Relaxed crystal structures

BPF6 (Pmmn), relaxed in r2SCAN+rVV10:
{"group": "Pmmn", "origin": 2, "cell": {"a": 6.284, "b": 7.788, "c": 4.506}, "sites": [["B", "2a", 0.25, 0.25, 0.1376], ["P", "2b", 0.25, 0.75, 0.7103], ["F", "4e", 0.25, 0.1035, 0.9761], ["F", "4e", 0.25, 0.5996, 0.4858], ["F", "4f", 0.0713, 0.25, 0.3457]]}

BPF6 (P21/m), relaxed in r2SCAN+rVV10:
{"group": "P2_1/m", "cell": {"a": 7.117, "b": 8.034, "c": 4.156, "beta": 103.64}, "sites": [["B", "2e", 0.0871, 0.25, -0.0083], ["P", "2e", 0.5881, 0.25, 0.329], ["F", "2e", -0.0232, 0.25, 0.2057], ["F", "4f", 0.1403, 0.1085, 0.8825], ["F", "2e", 0.3946, 0.25, 0.4567], ["F", "4f", 0.6913, 0.1037, 0.5555]]}

BPF6 (Cm), relaxed in r2SCAN+rVV10:
{"group": "Cm", "cell": {"a": 8.258, "b": 5.396, "c": 6.177, "beta": 119.09}, "sites": [["P", "2a", 0, 0, 0], ["B", "2a", 0.0643, 0, 0.345], ["F", "4b", 0.083, 0.2105, 0.4598], ["F", "4b", 0.9695, 0.237, 0.8448], ["F", "2a", 0.2199, 0, 0.0804], ["F", "2a", 0.7843, 0, -0.0672]]}

BPF6 (P3), relaxed in r2SCAN+rVV10:
{"group": "P3", "cell": {"a": 9.34, "c": 14.799}, "sites": [["P", "1a", 0, 0, 0.463], ["P", "3d", 0.8539, -0.0236, 0.5838], ["P", "3d", 0.333, -0.0009, 0.0499], ["F", "3d", 0.3181, 0.0067, 0.1567], ["F", "3d", 0.3471, -0.0094, 0.9428], ["F", "3d", 0.1707, 0.0016, 0.0382], ["F", "3d", 0.4975, 0.1636, 0.0518], ["F", "3d", 0.3339, 0.836, 0.0595], ["P", "3d", 0.6628, 0.0019, 0.2518], ["F", "3d", 0.6751, -0.0061, 0.1447], ["F", "3d", 0.6498, 0.0111, 0.3589], ["F", "3d", 0.8247, -0.0012, 0.2621], ["F", "3d", 0.498, 0.8377, 0.2505], ["F", "3d", 0.6631, 0.1659, 0.2425], ["B", "3d", 0.3688, -0.0157, 0.4273], ["F", "3d", 0.3465, 0.0222, 0.3443], ["F", "3d", 0.4431, 0.1028, 0.4873], ["F", "3d", 0.3129, 0.8296, 0.4484], ["B", "3d", 0.6085, 0.0066, 0.8781], ["F", "3d", 0.6369, -0.0348, 0.9588], ["F", "3d", 0.6711, 0.1626, 0.8578], ["F", "3d", 0.5181, 0.8901, 0.8193], ["B", "1a", 0, 0, 0.8219], ["F", "3d", 0.0139, -0.133, 0.8225], ["B", "3d", 0.4471, 0.0115, 0.6802], ["F", "3d", 0.3605, 0.0501, 0.7351], ["F", "3d", 0.6039, 0.1176, 0.6654], ["F", "3d", 0.3748, 0.868, 0.6389]]}

BPF6 (P21), relaxed in r2SCAN+rVV10:
{"group": "P2_1", "cell": {"a": 8.956, "b": 5.464, "c": 4.783, "beta": 105.65}, "sites": [["B", "2a", 0.3637, 0.25, 0.5078], ["F", "2a", 0.2494, 0.1558, 0.304], ["F", "2a", 0.4761, 0.3692, 0.4365], ["F", "2a", 0.3642, 0.2278, 0.7813], ["P", "2a", 0.8548, 0.2444, 0.2338], ["F", "2a", 0.6914, 0.2224, 0.0093], ["F", "2a", 0.9239, -0.0046, 0.1572], ["F", "2a", 0.8033, 0.1434, 0.5064]]}

BPF6 (P21), relaxed in r2SCAN+rVV10:
{"group": "P2_1", "cell": {"a": 4.532, "b": 12.026, "c": 4.392, "beta": 100.59}, "sites": [["B", "2a", -0.0045, 0, 0.0417], ["F", "2a", 0.8404, 0.0785, 0.8752], ["F", "2a", 0.2354, 0.9582, 0.9566], ["F", "2a", 0.9097, 0.9636, 0.2938], ["P", "2a", 0.4642, 0.2525, 0.5188], ["F", "2a", 0.3468, 0.1399, 0.3509], ["F", "2a", 0.3103, 0.333, 0.2519], ["F", "2a", 0.783, 0.2506, 0.4231]]}

BPF6 (P212121), relaxed in r2SCAN+rVV10:
{"group": "P2_12_12_1", "cell": {"a": 16.851, "b": 5.547, "c": 4.763}, "sites": [["B", "4a", 0.9294, 0.844, 0.3212], ["F", "4a", 0.8732, 0.7414, 0.1717], ["F", "4a", 0.9859, -0.0328, 0.1945], ["F", "4a", 0.9285, 0.8247, 0.5956], ["P", "4a", 0.1791, 0.8396, 0.8078], ["F", "4a", 0.094, 0.827, 0.6757], ["F", "4a", 0.2119, 0.5978, 0.6815], ["F", "4a", 0.1552, 0.7352, 0.1073]]}

P (C2/m), relaxed in r2SCAN+rVV10:
{"group": "C2/m", "cell": {"a": 6.696, "b": 5.338, "c": 3.975, "beta": 88.19}, "sites": [["P", "8j", 0.1307, 0.2189, 0.8145]]}

BPF6 (P21/c), relaxed in r2SCAN+rVV10:
{"group": "P2_1/n", "cell": {"a": 5.558, "b": 4.766, "c": 16.911, "beta": 94.02}, "sites": [["B", "4e", 0.8799, 0.9005, 0.0746], ["F", "4e", 0.9918, 0.0317, 0.1349], ["F", "4e", 0.7657, 0.0464, 0.0173], ["F", "4e", 0.8901, 0.6261, 0.0703], ["P", "4e", 0.4009, 0.5286, 0.1755], ["F", "4e", 0.3903, 0.4044, 0.0894], ["F", "4e", 0.6498, 0.3982, 0.2062], ["F", "4e", 0.5015, 0.8296, 0.1532]]}

PF3 (P212121), relaxed in r2SCAN+rVV10:
{"group": "P2_12_12_1", "cell": {"a": 9.597, "b": 5.119, "c": 5.109}, "sites": [["P", "4a", 0.1314, 0.7932, 0.5316], ["F", "4a", 0.9863, 0.7563, 0.3916], ["F", "4a", 0.1831, 0.5022, 0.5069], ["F", "4a", 0.075, 0.7716, 0.8216]]}

BPF6 (P21), relaxed in r2SCAN+rVV10:
{"group": "P2_1", "cell": {"a": 44.264, "b": 5.444, "c": 4.757, "beta": 88.96}, "sites": [["B", "2a", 0.0222, 0.3116, 1.3117], ["F", "2a", 0.0484, 0.2259, 0.398], ["F", "2a", 0.0138, 0.2662, 0.0548], ["F", "2a", 0.005, 0.4407, 0.4849], ["B", "2a", 0.0711, 0.844, 1.1278], ["F", "2a", 0.0456, 0.7302, 1.1916], ["F", "2a", 0.073, 0.9729, 0.8935], ["F", "2a", 0.094, 0.8316, 0.2969], ["B", "2a", 0.1085, 0.349, 0.753], ["F", "2a", 0.1283, 0.2486, 0.922], ["F", "2a", 0.0853, 0.4708, 0.8617], ["F", "2a", 0.1116, 0.3247, 0.4812], ["B", "2a", 0.159, 0.8594, 0.9142], ["F", "2a", 0.1375, 0.7473, 0.7741], ["F", "2a", 0.1805, 0.9743, 0.7705], ["F", "2a", 0.1589, 0.8565, 0.1884], ["B", "2a", 0.2106, 0.3595, 0.7353], ["F", "2a", 0.2341, 0.2512, 0.8469], ["F", "2a", 0.191, 0.477, 0.8979], ["F", "2a", 0.207, 0.354, 0.4624], ["P", "2a", 0.2543, 0.848, 0.3607], ["F", "2a", 0.2218, 0.8542, 0.2356], ["F", "2a", 0.2645, 0.5943, 0.2337], ["F", "2a", 0.2445, 0.7474, 0.6626], ["P", "2a", 0.3085, 0.1789, 0.8468], ["F", "2a", 0.3416, 0.1918, 0.7178], ["F", "2a", 0.2972, 0.4331, 0.7341], ["F", "2a", 0.3169, 0.2675, 0.1524], ["P", "2a", 0.3626, 0.7053, 0.2538], ["F", "2a", 0.3294, 0.7603, 0.364], ["F", "2a", 0.3736, 0.9807, 0.2429], ["F", "2a", 0.3545, 0.684, 0.9323], ["P", "2a", 0.4175, 0.2522, 0.7418], ["F", "2a", 0.4506, 0.2037, 0.8461], ["F", "2a", 0.4071, -0.0248, 0.7379], ["F", "2a", 0.4261, 0.2694, 0.418], ["P", "2a", 0.4716, 0.7824, 0.3143], ["F", "2a", 0.4389, 0.751, 0.1933], ["F", "2a", 0.4848, 0.5294, 0.2075], ["F", "2a", 0.4635, 0.695, 0.6243]]}

BPF6 (Pna21), relaxed in r2SCAN+rVV10:
{"group": "Pna2_1", "cell": {"a": 17.22, "b": 4.99, "c": 5.344}, "sites": [["B", "4a", 0.93, 0.0853, 0.25], ["F", "4a", 0.8739, 0.9235, 0.1803], ["F", "4a", 0.989, 0.9914, 0.3802], ["F", "4a", 0.9264, 0.3417, 0.195], ["P", "4a", 0.1787, 0.5225, 0.2356], ["F", "4a", 0.1003, 0.3703, 0.1869], ["F", "4a", 0.2164, 0.472, 0.9701], ["F", "4a", 0.1466, 0.8143, 0.1736]]}

BPF6 (P1), relaxed in r2SCAN+rVV10:
{"group": "P1", "cell": {"a": 5.452, "b": 5.235, "c": 45.95, "alpha": 85.64, "beta": 89.75, "gamma": 120.77}, "sites": [["P", "1a", 0.3462, 0.1924, 0], ["F", "1a", 0.3061, 0.2057, 0.0342], ["F", "1a", 0.3824, 0.1756, -0.0338], ["F", "1a", 0.4, -0.0669, 0.0069], ["F", "1a", 0.5986, 0.5165, -0.0024], ["F", "1a", 0.0411, 0.1332, -0.004], ["B", "1a", 0.3296, 0.0843, 0.1052], ["F", "1a", 0.265, 0.1129, 0.132], ["F", "1a", 0.5733, 0.2968, 0.0921], ["F", "1a", 0.1614, -0.157, 0.0925], ["B", "1a", 0.9085, 0.2308, 0.0615], ["F", "1a", 0.7202, -0.0518, 0.0595], ["F", "1a", 1.0829, 0.3103, 0.0833], ["F", "1a", 0.9305, 0.436, 0.0415], ["P", "1a", 0.5689, -0.262, 0.1599], ["F", "1a", 0.51, -0.3683, 0.1939], ["F", "1a", 0.62, -0.1583, 0.1257], ["F", "1a", 0.7328, 0.0651, 0.1668], ["F", "1a", 0.7364, -0.4211, 0.1566], ["F", "1a", 0.2444, -0.4228, 0.1562], ["B", "1a", 0.1275, -0.2854, 0.2194], ["F", "1a", 0.1955, -0.0617, 0.1994], ["F", "1a", 0.2725, -0.2371, 0.2433], ["F", "1a", -0.0791, -0.5547, 0.2151], ["B", "1a", 0.7209, -0.0881, 0.2703], ["F", "1a", 0.5701, -0.3058, 0.2909], ["F", "1a", 0.8177, -0.1442, 0.2467], ["F", "1a", 0.7785, 0.183, 0.2736], ["P", "1a", 0.1406, -0.1066, 0.3292], ["F", "1a", 0.0869, -0.2195, 0.3632], ["F", "1a", 0.1883, 0.0079, 0.2954], ["F", "1a", -0.0169, -0.431, 0.3214], ["F", "1a", 0.4641, 0.0524, 0.3324], ["F", "1a", -0.0253, 0.0539, 0.3338], ["B", "1a", 0.0543, -0.4409, 0.4322], ["F", "1a", 0.1415, -0.1577, 0.4264], ["F", "1a", 0.1176, -0.5839, 0.4139], ["F", "1a", -0.0898, 0.4153, 0.457], ["B", "1a", 0.5776, -0.3966, 0.3865], ["F", "1a", 0.4591, -0.4921, 0.3616], ["F", "1a", 0.6222, -0.575, 0.4046], ["F", "1a", 0.6586, -0.125, 0.3925], ["P", "1a", 0.5602, 0.7403, 0.4896], ["F", "1a", 0.5766, 0.7922, 0.5234], ["F", "1a", 0.5384, 0.689, 0.4557], ["F", "1a", 0.8869, 0.9052, 0.4862], ["F", "1a", 0.4007, -0.0889, 0.4851], ["F", "1a", 0.3918, 0.4013, 0.4975], ["B", "1a", 0.0734, 0.6255, 0.5486], ["F", "1a", 0.1547, 0.9074, 0.5493], ["F", "1a", 0.1382, 0.4866, 0.5697], ["F", "1a", -0.0633, 0.4791, 0.5263], ["B", "1a", 0.5768, 0.6411, 0.5935], ["F", "1a", 0.4461, 0.5223, 0.6195], ["F", "1a", 0.6329, 0.4786, 0.5771], ["F", "1a", 0.6628, 0.9196, 0.5851], ["P", "1a", 0.0843, 0.8129, 0.6499], ["F", "1a", 0.0636, 0.7748, 0.6848], ["F", "1a", 0.0988, 0.8488, 0.6151], ["F", "1a", -0.0853, 0.4721, 0.6495], ["F", "1a", 0.4109, 0.9793, 0.65], ["F", "1a", -0.0755, 0.9839, 0.6503], ["B", "1a", -0.0058, 0.4801, 0.7522], ["F", "1a", 0.0639, 0.7601, 0.749], ["F", "1a", 0.0768, 0.366, 0.7324], ["F", "1a", -0.1572, 0.3063, 0.7756], ["B", "1a", 0.5291, 0.549, 0.7074], ["F", "1a", 0.4186, 0.464, 0.6819], ["F", "1a", 0.5681, 0.3627, 0.725], ["F", "1a", 0.6126, 0.8188, 0.7142], ["P", "1a", 0.4357, 0.4602, 0.8093], ["F", "1a", 0.4369, 0.2775, 0.8383], ["F", "1a", 0.439, 0.6415, 0.7795], ["F", "1a", 0.76, 0.675, 0.8104], ["F", "1a", 0.3015, 0.1734, 0.7934], ["F", "1a", 0.2371, 0.5444, 0.8243], ["P", "1a", -0.204, 0.9598, 0.8785], ["P", "1a", 0.3787, 0.7146, 0.9023], ["P", "1a", -0.2269, 0.9162, 0.9261], ["P", "1a", 0.6408, 0.2005, 0.9022]]}

BPF6 (P1), relaxed in r2SCAN+rVV10:
{"group": "P1", "cell": {"a": 5.37, "b": 5.41, "c": 44.131, "alpha": 89.12, "beta": 94.65, "gamma": 120.44}, "sites": [["B", "1a", 0.5666, -0.0076, -0.0228], ["F", "1a", 0.684, 0.225, -0.0049], ["F", "1a", 0.6388, -0.301, 0.0185], ["F", "1a", 0.7321, -0.0594, -0.0386], ["B", "1a", 0.4379, 0.4297, 0.0223], ["F", "1a", 0.2241, 0.29, 0.0015], ["F", "1a", 0.2845, -0.1781, -0.0252], ["F", "1a", 0.142, -0.356, 0.0422], ["B", "1a", 0.2153, -0.2201, 0.0689], ["F", "1a", 0.4705, -0.1371, 0.0829], ["F", "1a", 1.02, 0.3344, 0.0956], ["F", "1a", 0.4526, 0.3054, 0.0478], ["B", "1a", 0.1576, 0.2505, 0.1155], ["F", "1a", 0.0315, -0.1622, 0.0806], ["F", "1a", 0.4332, 0.3428, 0.1142], ["F", "1a", 0.013, 0.075, 0.1369], ["B", "1a", 0.1147, -0.2843, 0.1677], ["F", "1a", 0.8376, 0.5273, 0.1665], ["F", "1a", 0.7789, -0.0091, 0.1974], ["F", "1a", 0.2762, -0.2943, 0.1473], ["B", "1a", 0.0244, 0.1585, 0.2133], ["F", "1a", 0.2175, 0.4071, 0.2028], ["F", "1a", 0.2361, -0.079, 0.189], ["F", "1a", 0.0785, 0.0846, 0.2406], ["B", "1a", 0.8357, 0.5556, 0.2597], ["F", "1a", 0.6294, 0.0992, 0.2838], ["F", "1a", 1.0841, 0.632, 0.2749], ["F", "1a", 0.7765, 0.4335, 0.2323], ["B", "1a", -0.2498, 0.0136, 0.3055], ["F", "1a", 0.0273, 0.1032, 0.3069], ["F", "1a", 0.6447, 0.6069, 0.2708], ["F", "1a", 0.4377, 0.3121, 0.3594], ["B", "1a", 0.7125, 0.4955, 0.3573], ["F", "1a", 0.8477, 0.4717, 0.3348], ["F", "1a", 0.8474, 0.1999, 0.3889], ["F", "1a", 0.5881, -0.1609, 0.3261], ["B", "1a", -0.3241, -0.0333, 0.4035], ["F", "1a", 0.4136, 0.7845, 0.392], ["F", "1a", -0.1415, -0.2885, 0.3772], ["F", "1a", -0.2295, -0.0725, 0.4306], ["P", "1a", 0.4566, 0.2832, 0.462], ["F", "1a", 0.4538, 0.3074, 0.4979], ["F", "1a", 0.4616, 0.2579, 0.4261], ["F", "1a", 0.2915, -0.0454, 0.4635], ["F", "1a", -0.2104, 0.4521, 0.4653], ["F", "1a", 0.2882, 0.442, 0.4571], ["P", "1a", -0.1759, -0.0263, 0.5299], ["F", "1a", -0.1468, -0.0166, 0.5661], ["F", "1a", -0.2038, -0.0364, 0.4937], ["F", "1a", -0.012, 0.3029, 0.5299], ["F", "1a", 0.4924, 0.8089, 0.5298], ["F", "1a", -0.011, 0.8101, 0.53], ["P", "1a", 0.5457, 0.3262, 0.5973], ["F", "1a", 0.5752, 0.3361, 0.6335], ["F", "1a", 0.5158, 0.3162, 0.561], ["F", "1a", 0.3802, -0.0031, 0.5973], ["F", "1a", -0.1227, 0.4921, 0.5973], ["F", "1a", 0.3809, 0.4896, 0.5974], ["P", "1a", -0.0672, 0.0114, 0.6647], ["F", "1a", -0.0376, 0.0216, 0.701], ["F", "1a", -0.0963, 0.0012, 0.6285], ["F", "1a", 0.0984, 0.3406, 0.6647], ["F", "1a", 0.6011, 0.8453, 0.6647], ["F", "1a", 0.0977, 0.8479, 0.6647], ["P", "1a", 0.6541, 0.3637, 0.7328], ["F", "1a", 0.6809, 0.3733, 0.7691], ["F", "1a", 0.6264, 0.3541, 0.6966], ["F", "1a", 0.4895, 0.0347, 0.7328], ["F", "1a", -0.0142, 0.5294, 0.7331], ["F", "1a", 0.4896, 0.5275, 0.7327], ["P", "1a", 0.0255, 0.0456, 0.7988], ["F", "1a", 0.0315, 0.0527, 0.8346], ["F", "1a", 0.0176, 0.0382, 0.7625], ["F", "1a", 0.1931, 0.3754, 0.7989], ["F", "1a", 0.692, 0.8783, 0.7963], ["F", "1a", 0.1929, 0.8838, 0.8006], ["P", "1a", 0.7433, 0.4209, 0.8662], ["P", "1a", 0.7343, 0.4525, 0.9153], ["P", "1a", -0.0052, 0.2922, 0.8971], ["P", "1a", 0.522, 1.0295, 0.8918]]}

BPF6 (P212121), relaxed in r2SCAN+rVV10:
{"group": "P2_12_12_1", "cell": {"a": 5.174, "b": 6.997, "c": 12.487}, "sites": [["B", "4a", 0.0171, 0.2352, 0.3917], ["P", "4a", -0.0057, 0.7001, 0.6432], ["F", "4a", 0.0387, 0.0505, 0.3747], ["F", "4a", 0.1537, 0.7987, 0.0384], ["F", "4a", 0.1648, 0.3567, 0.3401], ["F", "4a", 0.183, 0.2567, 0.7578], ["F", "4a", 0.1788, 0.2973, 0.9457], ["F", "4a", 0.1931, 0.8692, 0.6563]]}
